Relaxed point defects in GaAl7O12 (R-3)

Each is one defect in a periodic cell, named by the atoms that it adds and removes. Nearby atoms may have rearranged, and its site needn't be the most stable one. Unless it was free, the lattice is the bulk crystal's, which may come from another functional.

Zn in place of one Ga atom (Al28Ga3O48Zn, charge +1, atomic moments summing to 1.8 μB), relaxed in r2SCAN:
80
Lattice="-4.7878 -8.2928 0 -9.5756 0 0 0 -5.5285 -8.7039" pbc="T T T"
Al -11.933 -12.44 -8.479
Al -7.203 -12.41 -8.481
Al -9.591 -8.328 -8.481
Al -4.788 -8.296 -8.493
O -8.854 -12.356 -7.654
O -11.061 -11.034 -7.652
O -8.81 -9.782 -7.653
O -13.587 -12.241 -7.637
O -6.248 -11.071 -7.6
O -4.058 -9.781 -7.624
O -11.229 -8.172 -7.599
O -6.436 -8.185 -7.627
O -8.589 -6.998 -7.639
O -3.864 -6.919 -7.626
O -6.459 -5.642 -7.6
O -1.762 -5.645 -7.64
Al -11.976 -9.669 -6.782
Al -7.169 -9.675 -6.785
Zn -9.574 -5.532 -6.821
Al -4.79 -5.538 -6.784
Al -4.786 -11.031 -6.288
Al -7.155 -6.928 -6.291
Al -2.417 -6.929 -6.289
Ga -9.575 -11.059 -6.232
O -12.699 -10.951 -5.464
O -7.916 -8.409 -5.467
O -3.322 -5.53 -5.468
O -7.853 -10.948 -5.42
O -5.712 -9.665 -5.448
O -10.533 -9.625 -5.42
O -3.14 -8.413 -5.448
O -10.359 -6.81 -5.375
O -5.509 -6.813 -5.447
O -8.071 -5.57 -5.376
O -5.549 -4.315 -5.419
O -0.715 -4.212 -5.37
Al -9.548 -8.297 -4.582
Al -4.786 -8.298 -4.588
Al -2.41 -4.173 -4.582
Al -7.192 -4.125 -4.58
Al -11.985 -9.655 -4.125
Al -7.153 -9.674 -4.127
Al -4.798 -5.556 -4.123
Al -9.574 -5.531 -4.088
O -13.637 -9.592 -3.3
O -8.808 -9.515 -3.293
O -11.04 -8.289 -3.261
O -6.274 -8.274 -3.302
O -8.848 -7.02 -3.267
O -4.025 -7.017 -3.301
O -11.23 -5.417 -3.266
O -6.451 -5.422 -3.258
O -8.648 -4.155 -3.266
O -3.833 -4.203 -3.292
O -6.508 -2.874 -3.292
O -1.655 -2.879 -3.259
Ga -4.787 -2.766 -2.49
Al -11.964 -6.901 -2.427
Al -7.195 -6.915 -2.428
Al -9.566 -2.777 -2.427
Al -9.571 -8.276 -1.927
Ga -4.786 -8.296 -1.884
Al -7.197 -4.155 -1.927
Al -2.38 -4.16 -1.926
O -12.647 -8.179 -1.06
O -7.906 -8.19 -1.111
O -10.498 -6.902 -1.097
O -5.749 -6.867 -1.066
O -7.928 -5.646 -1.097
O -3.136 -5.649 -1.109
O -10.302 -4.049 -1.096
O -5.555 -4.042 -1.066
O -8.109 -2.758 -1.111
O -3.301 -2.794 -1.067
O -5.509 -1.464 -1.071
O -0.757 -1.549 -1.063
Al -4.79 -5.507 -0.257
Al -7.161 -1.399 -0.257
Al -2.416 -1.397 -0.257
Al -9.577 -5.531 -0.242

Co in place of one Ga atom (Al28CoGa3O48), relaxed in r2SCAN:
80
Lattice="-4.7878 -8.2928 0 -9.5756 0 0 0 -5.5285 -8.7039" pbc="T T T"
Al -11.964 -12.447 -8.46
Al -7.178 -12.435 -8.46
Al -9.582 -8.296 -8.46
Al -4.788 -8.295 -8.483
O -8.813 -9.776 -7.651
O -8.845 -12.359 -7.649
O -13.619 -12.303 -7.627
O -6.255 -11.06 -7.607
O -11.066 -11.041 -7.649
O -4.062 -9.788 -7.629
O -11.234 -8.183 -7.607
O -6.444 -8.176 -7.629
O -8.632 -6.934 -7.625
O -3.856 -6.92 -7.628
O -6.447 -5.64 -7.607
O -1.687 -5.646 -7.626
Al -11.986 -9.67 -6.784
Al -7.167 -9.667 -6.784
Al -4.785 -5.548 -6.784
Co -9.575 -5.529 -6.695
Al -4.784 -11.068 -6.303
Al -7.188 -6.912 -6.304
Al -2.388 -6.908 -6.303
Ga -9.574 -11.059 -6.235
O -12.699 -10.948 -5.463
O -5.705 -9.675 -5.452
O -7.916 -8.41 -5.464
O -3.134 -8.403 -5.452
O -5.522 -6.812 -5.452
O -3.321 -5.529 -5.464
O -7.854 -10.948 -5.42
O -10.533 -9.626 -5.421
O -10.319 -6.797 -5.427
O -8.105 -5.544 -5.427
O -5.549 -4.315 -5.42
O -0.724 -4.253 -5.426
Al -9.555 -8.283 -4.59
Al -4.787 -8.296 -4.597
Al -2.392 -4.173 -4.589
Al -7.202 -4.138 -4.59
Al -11.983 -9.652 -4.126
Al -7.152 -9.677 -4.127
Al -4.801 -5.556 -4.126
Al -9.575 -5.531 -4.102
O -13.636 -9.592 -3.301
O -8.809 -9.512 -3.293
O -11.035 -8.29 -3.264
O -6.275 -8.275 -3.301
O -8.844 -7.015 -3.269
O -4.026 -7.016 -3.302
O -11.226 -5.422 -3.269
O -6.455 -5.414 -3.265
O -8.656 -4.154 -3.269
O -3.831 -4.203 -3.292
O -6.51 -2.876 -3.293
O -1.659 -2.886 -3.265
Ga -4.788 -2.766 -2.484
Al -11.959 -6.909 -2.423
Al -7.19 -6.906 -2.425
Al -9.577 -2.777 -2.423
Al -9.572 -8.28 -1.926
Ga -4.787 -8.296 -1.875
Al -7.197 -4.156 -1.926
Al -2.38 -4.16 -1.925
O -12.639 -8.18 -1.077
O -7.902 -8.188 -1.102
O -10.496 -6.902 -1.096
O -5.75 -6.861 -1.077
O -3.137 -5.652 -1.102
O -7.928 -5.646 -1.096
O -10.302 -4.049 -1.095
O -5.553 -4.045 -1.066
O -8.11 -2.755 -1.102
O -3.299 -2.791 -1.066
O -0.761 -1.555 -1.076
O -5.511 -1.467 -1.066
Al -9.575 -5.532 -0.239
Al -4.79 -5.518 -0.24
Al -7.17 -1.39 -0.24
Al -2.404 -1.392 -0.241

Co in place of one Ga atom (Al28CoGa3O48, charge +2, atomic moments summing to 1.9 μB), loosely relaxed in r2SCAN:
80
Lattice="-4.7878 -8.2928 0 -9.5756 0 0 0 -5.5285 -8.7039" pbc="T T T"
Al -11.923 -12.461 -8.483
Al -7.188 -12.391 -8.492
Al -9.607 -8.325 -8.48
Al -4.792 -8.293 -8.487
O -8.831 -12.357 -7.652
O -11.066 -11.049 -7.653
O -8.82 -9.77 -7.651
O -13.616 -12.39 -7.588
O -6.243 -11.061 -7.604
O -4.067 -9.812 -7.634
O -11.242 -8.166 -7.608
O -6.467 -8.161 -7.634
O -8.698 -6.88 -7.6
O -3.829 -6.909 -7.633
O -6.453 -5.655 -7.603
O -1.596 -5.61 -7.572
Al -11.98 -9.684 -6.786
Al -7.183 -9.664 -6.784
Al -4.777 -5.536 -6.787
Co -9.576 -5.529 -6.702
Al -4.808 -11.014 -6.291
Al -2.426 -6.95 -6.281
Al -7.136 -6.926 -6.287
Ga -9.573 -11.06 -6.229
O -12.714 -10.971 -5.49
O -7.921 -8.395 -5.478
O -3.143 -8.425 -5.45
O -5.501 -6.809 -5.45
O -3.3 -5.529 -5.485
O -7.848 -10.948 -5.422
O -5.717 -9.659 -5.45
O -10.539 -9.624 -5.426
O -10.318 -6.775 -5.442
O -8.128 -5.56 -5.437
O -5.549 -4.32 -5.425
O -0.695 -4.264 -5.438
Al -9.543 -8.3 -4.584
Al -4.788 -8.296 -4.584
Al -2.413 -4.175 -4.58
Al -7.193 -4.121 -4.585
Al -7.149 -9.681 -4.119
Al -11.979 -9.642 -4.116
Al -4.809 -5.558 -4.119
Al -9.574 -5.534 -4.033
O -13.638 -9.595 -3.3
O -8.8 -9.511 -3.29
O -11.027 -8.279 -3.277
O -6.274 -8.273 -3.298
O -8.841 -7.021 -3.268
O -4.023 -7.017 -3.302
O -11.232 -5.425 -3.27
O -6.469 -5.416 -3.277
O -3.835 -4.213 -3.29
O -8.656 -4.15 -3.271
O -6.518 -2.869 -3.294
O -1.653 -2.895 -3.273
Ga -4.789 -2.766 -2.499
Al -11.961 -6.915 -2.43
Al -7.186 -6.906 -2.435
Al -9.578 -2.774 -2.432
Al -9.558 -8.279 -1.925
Ga -4.785 -8.292 -1.884
Al -2.388 -4.174 -1.924
Al -7.206 -4.143 -1.925
O -12.641 -8.187 -1.066
O -7.878 -8.187 -1.078
O -10.491 -6.906 -1.101
O -5.734 -6.857 -1.057
O -3.145 -5.671 -1.079
O -7.927 -5.641 -1.104
O -10.308 -4.046 -1.1
O -5.571 -4.026 -1.07
O -3.311 -2.816 -1.072
O -8.126 -2.737 -1.083
O -5.492 -1.463 -1.07
O -0.772 -1.537 -1.05
Al -4.807 -5.477 -0.276
Al -7.136 -1.388 -0.274
Al -2.437 -1.434 -0.281
Al -9.576 -5.531 -0.242

Co in place of one Ga atom (Al28CoGa3O48, charge +4, atomic moments summing to 3.7 μB), loosely relaxed in r2SCAN:
80
Lattice="-4.7878 -8.2928 0 -9.5756 0 0 0 -5.5285 -8.7039" pbc="T T T"
Al -11.911 -12.458 -8.498
Al -7.19 -12.376 -8.495
Al -9.622 -8.334 -8.489
Al -4.787 -8.29 -8.477
O -8.831 -12.354 -7.659
O -11.064 -11.052 -7.653
O -8.818 -9.768 -7.657
O -13.627 -12.425 -7.571
O -6.234 -11.056 -7.607
O -4.067 -9.819 -7.635
O -11.243 -8.165 -7.608
O -6.468 -8.152 -7.637
O -8.721 -6.869 -7.568
O -3.823 -6.906 -7.633
O -6.454 -5.652 -7.606
O -1.579 -5.592 -7.568
Al -11.978 -9.689 -6.79
Al -7.187 -9.659 -6.786
Al -4.766 -5.535 -6.787
Co -9.577 -5.532 -6.69
Al -4.82 -11 -6.28
Al -2.436 -6.967 -6.277
Al -7.121 -6.918 -6.277
Ga -9.574 -11.058 -6.226
O -12.719 -10.98 -5.499
O -7.935 -8.379 -5.496
O -5.492 -6.807 -5.451
O -3.291 -5.53 -5.497
O -7.85 -10.944 -5.423
O -5.732 -9.651 -5.449
O -10.544 -9.623 -5.428
O -3.147 -8.435 -5.444
O -10.329 -6.769 -5.442
O -8.129 -5.565 -5.435
O -5.548 -4.322 -5.425
O -0.692 -4.259 -5.438
Al -9.546 -8.3 -4.583
Al -4.793 -8.297 -4.588
Al -2.41 -4.178 -4.587
Al -7.19 -4.125 -4.585
Al -7.149 -9.689 -4.11
Al -11.969 -9.634 -4.112
Al -4.809 -5.557 -4.116
Al -9.571 -5.528 -4.026
O -13.639 -9.597 -3.307
O -8.796 -9.509 -3.291
O -11.024 -8.279 -3.273
O -6.273 -8.272 -3.298
O -8.841 -7.021 -3.268
O -4.019 -7.021 -3.294
O -11.23 -5.424 -3.274
O -6.463 -5.421 -3.274
O -3.83 -4.218 -3.291
O -8.648 -4.144 -3.267
O -6.517 -2.866 -3.295
O -1.649 -2.895 -3.273
Ga -4.784 -2.77 -2.508
Al -11.952 -6.913 -2.44
Al -7.193 -6.907 -2.441
Al -9.581 -2.78 -2.436
Al -9.552 -8.275 -1.929
Ga -4.791 -8.291 -1.881
Al -2.39 -4.177 -1.928
Al -7.211 -4.142 -1.926
O -12.649 -8.209 -1.05
O -7.873 -8.183 -1.076
O -10.497 -6.911 -1.104
O -3.147 -5.681 -1.076
O -7.923 -5.641 -1.105
O -10.313 -4.051 -1.1
O -5.579 -4.015 -1.074
O -3.317 -2.824 -1.074
O -8.135 -2.736 -1.081
O -5.48 -1.459 -1.066
O -5.724 -6.853 -1.041
O -0.778 -1.533 -1.046
Al -4.805 -5.455 -0.288
Al -7.117 -1.408 -0.287
Al -2.448 -1.442 -0.286
Al -9.572 -5.535 -0.246

Co in place of one Ga atom (Al28CoGa3O48, charge -2, atomic moments summing to 2 μB), loosely relaxed in r2SCAN:
80
Lattice="-4.7878 -8.2928 0 -9.5756 0 0 0 -5.5285 -8.7039" pbc="T T T"
Al -11.968 -12.439 -8.452
Al -7.183 -12.442 -8.452
Al -9.572 -8.298 -8.454
Al -4.788 -8.294 -8.475
O -8.866 -12.358 -7.65
O -13.554 -12.135 -7.69
O -11.055 -11.023 -7.65
O -8.804 -9.795 -7.651
O -8.521 -7.075 -7.689
O -1.862 -5.672 -7.689
O -6.264 -11.06 -7.606
O -4.058 -9.735 -7.63
O -11.228 -8.191 -7.605
O -6.402 -8.204 -7.628
O -3.902 -6.942 -7.629
O -6.444 -5.633 -7.606
Co -9.572 -5.53 -6.86
Al -12.005 -9.659 -6.781
Al -7.149 -9.656 -6.781
Al -4.785 -5.57 -6.781
Al -4.788 -11.137 -6.304
Al -7.247 -6.875 -6.304
Al -2.324 -6.873 -6.304
Ga -9.575 -11.06 -6.236
O -12.693 -10.946 -5.457
O -7.916 -8.419 -5.457
O -3.328 -5.525 -5.458
O -7.864 -10.941 -5.41
O -5.706 -9.674 -5.446
O -10.534 -9.638 -5.41
O -3.133 -8.402 -5.446
O -5.522 -6.812 -5.445
O -5.54 -4.31 -5.411
O -10.38 -6.873 -5.32
O -8.012 -5.561 -5.32
O -0.757 -4.166 -5.323
Al -9.568 -8.28 -4.58
Al -4.786 -8.296 -4.607
Al -7.199 -4.151 -4.58
Al -2.384 -4.164 -4.581
Al -9.575 -5.532 -4.237
Al -11.988 -9.654 -4.128
Al -7.153 -9.672 -4.128
Al -4.797 -5.558 -4.127
O -13.64 -9.592 -3.299
O -8.819 -9.519 -3.302
O -6.273 -8.272 -3.3
O -8.856 -7.018 -3.261
O -4.024 -7.018 -3.3
O -11.223 -5.409 -3.261
O -8.647 -4.164 -3.261
O -3.832 -4.192 -3.301
O -6.5 -2.881 -3.303
O -11.054 -8.323 -3.216
O -6.419 -5.416 -3.218
O -1.676 -2.854 -3.22
Ga -4.788 -2.767 -2.478
Al -11.955 -6.893 -2.427
Al -7.207 -6.911 -2.427
Al -9.565 -2.789 -2.427
Al -9.59 -8.272 -1.937
Al -7.193 -4.174 -1.939
Al -2.365 -4.147 -1.939
Ga -4.787 -8.295 -1.849
O -12.634 -8.177 -1.068
O -7.931 -8.192 -1.146
O -10.501 -6.896 -1.089
O -5.755 -6.858 -1.07
O -7.93 -5.651 -1.089
O -3.125 -5.625 -1.147
O -10.295 -4.049 -1.088
O -5.547 -4.046 -1.071
O -8.094 -2.779 -1.146
O -3.3 -2.785 -1.072
O -0.76 -1.56 -1.07
O -5.514 -1.472 -1.07
Al -9.575 -5.532 -0.233
Al -4.759 -5.502 -0.234
Al -7.172 -1.423 -0.233
Al -2.43 -1.374 -0.232

Co in place of one Ga atom (Al28CoGa3O48, charge -1, atomic moments summing to 2.9 μB), loosely relaxed in r2SCAN:
80
Lattice="-4.7878 -8.2928 0 -9.5756 0 0 0 -5.5285 -8.7039" pbc="T T T"
Al -11.955 -12.433 -8.462
Al -7.195 -12.433 -8.463
Al -9.574 -8.312 -8.463
Al -4.787 -8.295 -8.475
O -8.862 -12.358 -7.651
O -13.571 -12.192 -7.667
O -11.057 -11.027 -7.65
O -8.805 -9.792 -7.652
O -8.559 -7.032 -7.666
O -1.808 -5.659 -7.668
O -6.259 -11.063 -7.605
O -4.061 -9.755 -7.623
O -11.229 -8.185 -7.605
O -6.415 -8.193 -7.621
O -3.885 -6.935 -7.621
O -6.449 -5.635 -7.605
Co -9.575 -5.531 -6.887
Al -11.993 -9.664 -6.781
Al -7.158 -9.663 -6.781
Al -4.787 -5.558 -6.781
Al -4.786 -11.088 -6.29
Al -7.206 -6.9 -6.29
Al -2.368 -6.898 -6.291
Ga -9.574 -11.059 -6.231
O -12.694 -10.946 -5.457
O -7.916 -8.417 -5.457
O -3.327 -5.525 -5.458
O -7.857 -10.943 -5.414
O -5.707 -9.672 -5.445
O -10.535 -9.631 -5.415
O -3.135 -8.405 -5.445
O -10.358 -6.838 -5.368
O -5.52 -6.812 -5.444
O -8.052 -5.557 -5.368
O -5.544 -4.314 -5.415
O -0.739 -4.2 -5.369
Al -9.57 -8.274 -4.587
Al -4.787 -8.296 -4.602
Al -7.203 -4.155 -4.588
Al -2.377 -4.165 -4.587
Al -9.575 -5.53 -4.176
Al -11.985 -9.659 -4.124
Al -7.157 -9.672 -4.124
Al -4.795 -5.554 -4.124
O -13.639 -9.592 -3.299
O -8.818 -9.514 -3.297
O -6.273 -8.273 -3.299
O -8.853 -7.015 -3.265
O -4.025 -7.019 -3.3
O -11.222 -5.412 -3.264
O -8.649 -4.163 -3.264
O -3.829 -4.195 -3.296
O -6.504 -2.882 -3.297
O -11.049 -8.31 -3.234
O -6.431 -5.417 -3.234
O -1.67 -2.863 -3.234
Ga -4.788 -2.767 -2.478
Al -11.957 -6.898 -2.427
Al -7.201 -6.91 -2.428
Al -9.569 -2.785 -2.428
Al -9.584 -8.279 -1.935
Ga -4.787 -8.295 -1.87
Al -7.191 -4.166 -1.935
Al -2.373 -4.15 -1.935
O -12.64 -8.179 -1.065
O -7.922 -8.188 -1.128
O -10.5 -6.899 -1.093
O -5.75 -6.863 -1.066
O -7.928 -5.65 -1.092
O -3.126 -5.635 -1.128
O -10.297 -4.048 -1.091
O -5.549 -4.047 -1.065
O -8.101 -2.773 -1.128
O -3.299 -2.787 -1.066
O -0.759 -1.554 -1.065
O -5.514 -1.47 -1.065
Al -9.575 -5.532 -0.236
Al -4.769 -5.507 -0.232
Al -7.17 -1.415 -0.232
Al -2.424 -1.38 -0.232

Co in place of one Ga atom (Al28CoGa3O48, charge +1, atomic moments summing to 1 μB), relaxed in r2SCAN:
80
Lattice="-4.7878 -8.2928 0 -9.5756 0 0 0 -5.5285 -8.7039" pbc="T T T"
Al -11.942 -12.455 -8.47
Al -7.182 -12.412 -8.471
Al -9.599 -8.311 -8.471
Al -4.787 -8.295 -8.486
O -8.839 -12.356 -7.651
O -11.067 -11.046 -7.651
O -8.817 -9.772 -7.652
O -13.621 -12.352 -7.602
O -6.246 -11.059 -7.604
O -4.063 -9.805 -7.632
O -11.24 -8.176 -7.604
O -6.457 -8.168 -7.632
O -8.671 -6.908 -7.601
O -3.842 -6.912 -7.632
O -6.45 -5.649 -7.605
O -1.645 -5.624 -7.602
Al -11.981 -9.677 -6.785
Al -7.175 -9.667 -6.785
Al -4.781 -5.54 -6.784
Co -9.575 -5.53 -6.713
Al -4.792 -11.035 -6.295
Al -7.156 -6.922 -6.295
Al -2.412 -6.93 -6.296
Ga -9.575 -11.06 -6.234
O -12.705 -10.954 -5.471
O -5.711 -9.666 -5.451
O -7.918 -8.403 -5.471
O -3.138 -8.411 -5.452
O -5.512 -6.811 -5.451
O -3.315 -5.531 -5.472
O -7.851 -10.947 -5.422
O -10.534 -9.624 -5.423
O -10.316 -6.779 -5.441
O -8.12 -5.55 -5.441
O -5.551 -4.317 -5.422
O -0.711 -4.264 -5.441
Al -9.546 -8.293 -4.587
Al -4.787 -8.296 -4.588
Al -2.406 -4.175 -4.588
Al -7.197 -4.125 -4.588
Al -7.149 -9.679 -4.123
Al -11.983 -9.648 -4.124
Al -4.805 -5.557 -4.123
Al -9.574 -5.531 -4.059
O -13.637 -9.592 -3.299
O -8.803 -9.511 -3.291
O -11.029 -8.282 -3.275
O -6.275 -8.275 -3.299
O -8.841 -7.017 -3.271
O -4.026 -7.017 -3.3
O -11.23 -5.426 -3.271
O -6.465 -5.414 -3.274
O -8.657 -4.15 -3.27
O -3.832 -4.209 -3.29
O -6.514 -2.871 -3.291
O -1.655 -2.896 -3.275
Ga -4.788 -2.767 -2.491
Al -11.961 -6.914 -2.426
Al -7.185 -6.906 -2.427
Al -9.58 -2.772 -2.426
Al -9.563 -8.279 -1.924
Ga -4.787 -8.295 -1.878
Al -2.385 -4.167 -1.923
Al -7.201 -4.148 -1.924
O -12.638 -8.186 -1.07
O -7.889 -8.188 -1.088
O -10.494 -6.905 -1.098
O -5.745 -6.858 -1.071
O -3.142 -5.664 -1.088
O -7.926 -5.642 -1.098
O -10.305 -4.05 -1.097
O -5.56 -4.036 -1.067
O -3.303 -2.802 -1.067
O -8.118 -2.744 -1.088
O -0.765 -1.552 -1.07
O -5.499 -1.465 -1.068
Al -4.801 -5.502 -0.259
Al -7.149 -1.389 -0.258
Al -2.412 -1.411 -0.258
Al -9.575 -5.532 -0.24

Co in place of one Ga atom (Al28CoGa3O48, charge +3, atomic moments summing to 2.8 μB), loosely relaxed in r2SCAN:
80
Lattice="-4.7878 -8.2928 0 -9.5756 0 0 0 -5.5285 -8.7039" pbc="T T T"
Al -11.912 -12.46 -8.499
Al -7.194 -12.383 -8.496
Al -9.616 -8.333 -8.496
Al -4.788 -8.294 -8.485
O -8.834 -12.352 -7.656
O -11.07 -11.052 -7.655
O -8.822 -9.765 -7.654
O -13.632 -12.42 -7.571
O -6.235 -11.062 -7.608
O -4.066 -9.821 -7.635
O -11.24 -8.164 -7.611
O -6.467 -8.155 -7.635
O -8.721 -6.869 -7.566
O -3.826 -6.907 -7.633
O -6.459 -5.653 -7.608
O -1.583 -5.596 -7.564
Al -11.978 -9.687 -6.785
Al -7.187 -9.661 -6.786
Al -4.772 -5.531 -6.786
Co -9.573 -5.531 -6.688
Al -4.814 -10.999 -6.28
Al -2.435 -6.966 -6.28
Al -7.116 -6.921 -6.281
Ga -9.574 -11.058 -6.225
O -12.718 -10.984 -5.498
O -7.933 -8.378 -5.495
O -3.288 -5.529 -5.497
O -7.847 -10.942 -5.426
O -10.541 -9.624 -5.426
O -5.727 -9.649 -5.45
O -3.145 -8.435 -5.45
O -10.328 -6.768 -5.44
O -5.49 -6.805 -5.449
O -8.127 -5.568 -5.433
O -5.547 -4.322 -5.424
O -0.692 -4.259 -5.436
Al -9.548 -8.301 -4.58
Al -4.788 -8.295 -4.586
Al -2.414 -4.173 -4.583
Al -7.189 -4.122 -4.581
Al -7.146 -9.688 -4.114
Al -11.975 -9.639 -4.112
Al -4.811 -5.558 -4.113
Al -9.572 -5.53 -4.021
O -13.641 -9.597 -3.302
O -8.796 -9.508 -3.294
O -11.029 -8.28 -3.273
O -6.277 -8.27 -3.301
O -8.844 -7.023 -3.268
O -4.022 -7.021 -3.3
O -11.232 -5.424 -3.271
O -6.465 -5.419 -3.271
O -3.833 -4.216 -3.292
O -8.651 -4.149 -3.268
O -6.519 -2.868 -3.295
O -1.653 -2.894 -3.271
Ga -4.786 -2.766 -2.507
Al -11.959 -6.911 -2.44
Al -7.193 -6.906 -2.441
Al -9.577 -2.778 -2.439
Al -9.554 -8.278 -1.925
Ga -4.786 -8.295 -1.891
Al -2.389 -4.178 -1.926
Al -7.209 -4.14 -1.925
O -7.872 -8.185 -1.076
O -10.495 -6.908 -1.104
O -3.146 -5.681 -1.078
O -7.924 -5.64 -1.103
O -10.308 -4.047 -1.104
O -5.576 -4.018 -1.071
O -3.313 -2.825 -1.074
O -8.13 -2.731 -1.078
O -5.477 -1.463 -1.073
O -12.65 -8.205 -1.046
O -5.722 -6.857 -1.042
O -0.777 -1.53 -1.043
Al -4.806 -5.457 -0.289
Al -7.108 -1.402 -0.289
Al -2.449 -1.442 -0.29
Al -9.576 -5.531 -0.244

Li in place of one Ga atom (Al28Ga3LiO48, charge -2), relaxed in r2SCAN:
80
Lattice="-4.7878 -8.2928 0 -9.5756 0 0 0 -5.5285 -8.7039" pbc="T T T"
Al -4.787 -8.295 -8.472
Al -7.171 -12.46 -8.44
Al -11.99 -12.441 -8.439
Al -9.563 -8.278 -8.44
O -13.6 -12.219 -7.665
O -8.569 -6.993 -7.665
O -1.769 -5.671 -7.666
O -8.857 -12.36 -7.648
O -6.268 -11.061 -7.604
O -11.061 -11.031 -7.647
O -8.806 -9.786 -7.648
O -4.06 -9.753 -7.627
O -11.227 -8.195 -7.605
O -6.415 -8.193 -7.627
O -3.886 -6.936 -7.627
O -6.441 -5.629 -7.606
Li -9.572 -5.53 -6.915
Al -12.004 -9.66 -6.778
Al -7.148 -9.656 -6.78
Al -4.785 -5.57 -6.778
Al -4.788 -11.158 -6.301
Al -7.266 -6.864 -6.301
Al -2.307 -6.864 -6.302
Ga -9.575 -11.06 -6.235
O -12.695 -10.945 -5.457
O -7.914 -8.417 -5.458
O -3.327 -5.527 -5.458
O -7.861 -10.943 -5.41
O -5.703 -9.683 -5.449
O -10.533 -9.634 -5.411
O -3.128 -8.396 -5.45
O -10.345 -6.848 -5.36
O -5.531 -6.811 -5.449
O -8.052 -5.54 -5.363
O -5.543 -4.311 -5.411
O -0.754 -4.209 -5.362
Al -9.57 -8.265 -4.588
Al -4.787 -8.296 -4.617
Al -7.21 -4.161 -4.588
Al -2.369 -4.168 -4.588
Al -9.575 -5.532 -4.256
Al -11.986 -9.659 -4.129
Al -7.157 -9.671 -4.128
Al -4.795 -5.555 -4.128
O -13.64 -9.593 -3.302
O -8.819 -9.515 -3.296
O -6.274 -8.272 -3.302
O -8.853 -7.016 -3.265
O -4.023 -7.019 -3.303
O -11.222 -5.411 -3.264
O -8.65 -4.162 -3.265
O -3.83 -4.193 -3.296
O -6.502 -2.882 -3.296
O -11.051 -8.316 -3.226
O -6.425 -5.416 -3.227
O -1.673 -2.859 -3.227
Ga -4.788 -2.766 -2.471
Al -11.951 -6.893 -2.424
Al -7.208 -6.907 -2.422
Al -9.567 -2.791 -2.423
Al -9.588 -8.274 -1.935
Ga -4.787 -8.296 -1.866
Al -7.194 -4.17 -1.936
Al -2.369 -4.149 -1.935
O -12.638 -8.175 -1.074
O -7.924 -8.192 -1.13
O -10.501 -6.898 -1.088
O -5.753 -6.862 -1.075
O -7.928 -5.651 -1.088
O -3.127 -5.632 -1.13
O -5.546 -4.052 -1.063
O -10.297 -4.047 -1.088
O -8.098 -2.772 -1.129
O -3.296 -2.781 -1.064
O -0.757 -1.558 -1.074
O -5.52 -1.469 -1.063
Al -9.575 -5.531 -0.234
Al -4.764 -5.523 -0.216
Al -7.185 -1.409 -0.215
Al -2.412 -1.369 -0.215

Li in place of one Ga atom (Al28Ga3LiO48, atomic moments summing to 1.7 μB), loosely relaxed in r2SCAN:
80
Lattice="-4.7878 -8.2928 0 -9.5756 0 0 0 -5.5285 -8.7039" pbc="T T T"
Al -11.953 -12.439 -8.462
Al -7.193 -12.429 -8.46
Al -9.579 -8.307 -8.462
Al -4.787 -8.294 -8.498
O -13.585 -12.21 -7.659
O -11.061 -11.03 -7.65
O -8.561 -7.009 -7.66
O -1.79 -5.657 -7.652
O -8.859 -12.358 -7.65
O -6.257 -11.066 -7.603
O -8.807 -9.783 -7.649
O -4.06 -9.773 -7.617
O -11.228 -8.182 -7.602
O -6.424 -8.19 -7.625
O -3.869 -6.926 -7.622
O -6.448 -5.635 -7.603
Al -11.982 -9.665 -6.775
Al -7.161 -9.668 -6.78
Al -4.789 -5.551 -6.777
Li -9.564 -5.534 -6.849
Al -4.801 -11.109 -6.287
Al -7.219 -6.875 -6.292
Al -2.344 -6.896 -6.292
Ga -9.576 -11.06 -6.233
O -12.702 -10.952 -5.468
O -7.917 -8.406 -5.469
O -3.134 -8.406 -5.451
O -3.325 -5.533 -5.467
O -7.859 -10.946 -5.413
O -5.711 -9.676 -5.45
O -10.535 -9.632 -5.413
O -10.355 -6.838 -5.35
O -5.522 -6.812 -5.45
O -8.062 -5.551 -5.358
O -5.547 -4.313 -5.413
O -0.744 -4.204 -5.345
Al -9.556 -8.283 -4.582
Al -4.787 -8.298 -4.606
Al -2.398 -4.176 -4.583
Al -7.203 -4.143 -4.583
Al -9.572 -5.531 -4.185
Al -11.984 -9.655 -4.123
Al -7.154 -9.674 -4.128
Al -4.799 -5.557 -4.123
O -13.639 -9.594 -3.304
O -8.811 -9.513 -3.297
O -6.274 -8.273 -3.305
O -8.852 -7.017 -3.266
O -4.023 -7.019 -3.304
O -11.224 -5.416 -3.268
O -8.649 -4.16 -3.266
O -3.83 -4.199 -3.295
O -6.507 -2.877 -3.296
O -11.047 -8.303 -3.238
O -6.436 -5.42 -3.236
O -1.663 -2.863 -3.234
Ga -4.787 -2.766 -2.494
Al -11.957 -6.892 -2.427
Al -7.205 -6.913 -2.427
Al -9.56 -2.789 -2.426
Al -9.579 -8.271 -1.931
Ga -4.785 -8.296 -1.884
Al -7.197 -4.164 -1.931
Al -2.373 -4.155 -1.931
O -12.647 -8.175 -1.064
O -7.915 -8.195 -1.123
O -10.501 -6.899 -1.091
O -5.754 -6.874 -1.068
O -7.928 -5.65 -1.09
O -3.134 -5.638 -1.122
O -10.299 -4.047 -1.092
O -5.549 -4.046 -1.066
O -8.101 -2.765 -1.123
O -3.3 -2.788 -1.066
O -5.512 -1.467 -1.07
O -0.75 -1.549 -1.064
Al -4.785 -5.52 -0.25
Al -9.576 -5.529 -0.24
Al -7.171 -1.401 -0.245
Al -2.407 -1.385 -0.245
